Relaxed structures: V9MoW

Hydrostatic pressure was applied to V9MoW. The atoms and the lattice relaxed at each pressure.

V9MoW (Cm), relaxed in SG4 (VASP):
{"group": "Cm", "cell": {"a": 12.394, "b": 4.262, "c": 6.492, "beta": 120.15}, "sites": [["Mo", "2a", 0.2734, 0, 0.3603], ["V", "2a", 0.047, 0.5, 0.7329], ["V", "2a", 0.0879, 0, 0.4513], ["V", "2a", 0.135, 0.5, 0.1796], ["V", "2a", 0.1808, 0, 0.9136], ["V", "2a", 0.3206, 0.5, 0.0893], ["V", "2a", 0.3653, 0, 0.8185], ["V", "2a", 0.4111, 0.5, 0.5465], ["V", "2a", 0.4542, 0, 0.2711], ["V", "2a", 0.4987, 0.5, 0.9972], ["W", "2a", 0.2261, 0.5, 0.6397]]}

V9MoW (Cm), at 1.5 GPa, relaxed in r2SCAN (VASP):
{"group": "Cm", "cell": {"a": 12.46, "b": 4.279, "c": 6.51, "beta": 120.16}, "sites": [["Mo", "2a", 0.2734, 0, 0.3601], ["V", "2a", 0.0474, 0.5, 0.734], ["V", "2a", 0.0876, 0, 0.4513], ["V", "2a", 0.1352, 0.5, 0.1799], ["V", "2a", 0.1809, 0, 0.9149], ["V", "2a", 0.3207, 0.5, 0.0882], ["V", "2a", 0.3651, 0, 0.818], ["V", "2a", 0.4111, 0.5, 0.5463], ["V", "2a", 0.4542, 0, 0.2705], ["V", "2a", 0.4984, 0.5, 0.9968], ["W", "2a", 0.2259, 0.5, 0.64]]}

V9MoW (Cm), at 1.5 GPa, relaxed in PBEsol (VASP):
{"group": "Cm", "cell": {"a": 12.343, "b": 4.248, "c": 6.457, "beta": 120.11}, "sites": [["Mo", "2a", 0.2734, 0, 0.3601], ["V", "2a", 0.047, 0.5, 0.733], ["V", "2a", 0.0877, 0, 0.4511], ["V", "2a", 0.1348, 0.5, 0.1792], ["V", "2a", 0.1806, 0, 0.9134], ["V", "2a", 0.3208, 0.5, 0.0896], ["V", "2a", 0.3654, 0, 0.8187], ["V", "2a", 0.4114, 0.5, 0.5468], ["V", "2a", 0.4542, 0, 0.271], ["V", "2a", 0.4987, 0.5, 0.9973], ["W", "2a", 0.226, 0.5, 0.6397]]}

V9MoW (Cm), at 1.5 GPa, relaxed in SG4 (VASP):
{"group": "Cm", "cell": {"a": 12.366, "b": 4.252, "c": 6.477, "beta": 120.14}, "sites": [["Mo", "2a", 0.2734, 0, 0.3603], ["V", "2a", 0.047, 0.5, 0.7329], ["V", "2a", 0.0878, 0, 0.4512], ["V", "2a", 0.1349, 0.5, 0.1794], ["V", "2a", 0.1808, 0, 0.9134], ["V", "2a", 0.3206, 0.5, 0.0895], ["V", "2a", 0.3653, 0, 0.8187], ["V", "2a", 0.4112, 0.5, 0.5465], ["V", "2a", 0.4542, 0, 0.2711], ["V", "2a", 0.4987, 0.5, 0.9972], ["W", "2a", 0.2261, 0.5, 0.6397]]}

V9MoW (Cm), at 3 GPa, relaxed in r2SCAN (VASP):
{"group": "Cm", "cell": {"a": 12.431, "b": 4.27, "c": 6.494, "beta": 120.16}, "sites": [["Mo", "2a", 0.2734, 0, 0.3601], ["V", "2a", 0.0474, 0.5, 0.734], ["V", "2a", 0.0876, 0, 0.4512], ["V", "2a", 0.1351, 0.5, 0.1798], ["V", "2a", 0.1809, 0, 0.9147], ["V", "2a", 0.3207, 0.5, 0.0884], ["V", "2a", 0.3652, 0, 0.8181], ["V", "2a", 0.4112, 0.5, 0.5464], ["V", "2a", 0.4542, 0, 0.2705], ["V", "2a", 0.4985, 0.5, 0.9968], ["W", "2a", 0.2259, 0.5, 0.64]]}

V9MoW (Cm), at 3 GPa, relaxed in PBEsol (VASP):
{"group": "Cm", "cell": {"a": 12.314, "b": 4.239, "c": 6.442, "beta": 120.09}, "sites": [["Mo", "2a", 0.2734, 0, 0.3601], ["V", "2a", 0.0469, 0.5, 0.733], ["V", "2a", 0.0877, 0, 0.451], ["V", "2a", 0.1347, 0.5, 0.179], ["V", "2a", 0.1806, 0, 0.9133], ["V", "2a", 0.3208, 0.5, 0.0898], ["V", "2a", 0.3654, 0, 0.8189], ["V", "2a", 0.4115, 0.5, 0.5469], ["V", "2a", 0.4542, 0, 0.271], ["V", "2a", 0.4987, 0.5, 0.9973], ["W", "2a", 0.2261, 0.5, 0.6397]]}

V9MoW (Cm), at 3 GPa, relaxed in SG4 (VASP):
{"group": "Cm", "cell": {"a": 12.337, "b": 4.243, "c": 6.461, "beta": 120.14}, "sites": [["Mo", "2a", 0.2734, 0, 0.3603], ["V", "2a", 0.0469, 0.5, 0.7329], ["V", "2a", 0.0878, 0, 0.4512], ["V", "2a", 0.1349, 0.5, 0.1793], ["V", "2a", 0.1808, 0, 0.9132], ["V", "2a", 0.3206, 0.5, 0.0897], ["V", "2a", 0.3654, 0, 0.8188], ["V", "2a", 0.4113, 0.5, 0.5466], ["V", "2a", 0.4542, 0, 0.271], ["V", "2a", 0.4987, 0.5, 0.9973], ["W", "2a", 0.2261, 0.5, 0.6397]]}

V9MoW (Cm), at 4.5 GPa, relaxed in r2SCAN (VASP):
{"group": "Cm", "cell": {"a": 12.405, "b": 4.261, "c": 6.478, "beta": 120.17}, "sites": [["Mo", "2a", 0.2734, 0, 0.3601], ["V", "2a", 0.0473, 0.5, 0.734], ["V", "2a", 0.0875, 0, 0.4511], ["V", "2a", 0.135, 0.5, 0.1796], ["V", "2a", 0.1809, 0, 0.9146], ["V", "2a", 0.3207, 0.5, 0.0887], ["V", "2a", 0.3653, 0, 0.8183], ["V", "2a", 0.4113, 0.5, 0.5464], ["V", "2a", 0.4542, 0, 0.2705], ["V", "2a", 0.4985, 0.5, 0.9968], ["W", "2a", 0.2259, 0.5, 0.64]]}

V9MoW (Cm), at 4.5 GPa, relaxed in PBEsol (VASP):
{"group": "Cm", "cell": {"a": 12.281, "b": 4.233, "c": 6.423, "beta": 120.06}, "sites": [["Mo", "2a", 0.2734, 0, 0.3601], ["V", "2a", 0.0468, 0.5, 0.733], ["V", "2a", 0.0876, 0, 0.451], ["V", "2a", 0.1347, 0.5, 0.1789], ["V", "2a", 0.1806, 0, 0.9131], ["V", "2a", 0.3208, 0.5, 0.09], ["V", "2a", 0.3655, 0, 0.819], ["V", "2a", 0.4116, 0.5, 0.5469], ["V", "2a", 0.4543, 0, 0.271], ["V", "2a", 0.4987, 0.5, 0.9973], ["W", "2a", 0.2261, 0.5, 0.6397]]}

V9MoW (Cm), at 4.5 GPa, relaxed in SG4 (VASP):
{"group": "Cm", "cell": {"a": 12.306, "b": 4.235, "c": 6.446, "beta": 120.12}, "sites": [["Mo", "2a", 0.2734, 0, 0.3603], ["V", "2a", 0.0468, 0.5, 0.7329], ["V", "2a", 0.0877, 0, 0.4511], ["V", "2a", 0.1348, 0.5, 0.1791], ["V", "2a", 0.1807, 0, 0.913], ["V", "2a", 0.3206, 0.5, 0.0899], ["V", "2a", 0.3655, 0, 0.819], ["V", "2a", 0.4114, 0.5, 0.5467], ["V", "2a", 0.4543, 0, 0.271], ["V", "2a", 0.4987, 0.5, 0.9974], ["W", "2a", 0.2261, 0.5, 0.6396]]}
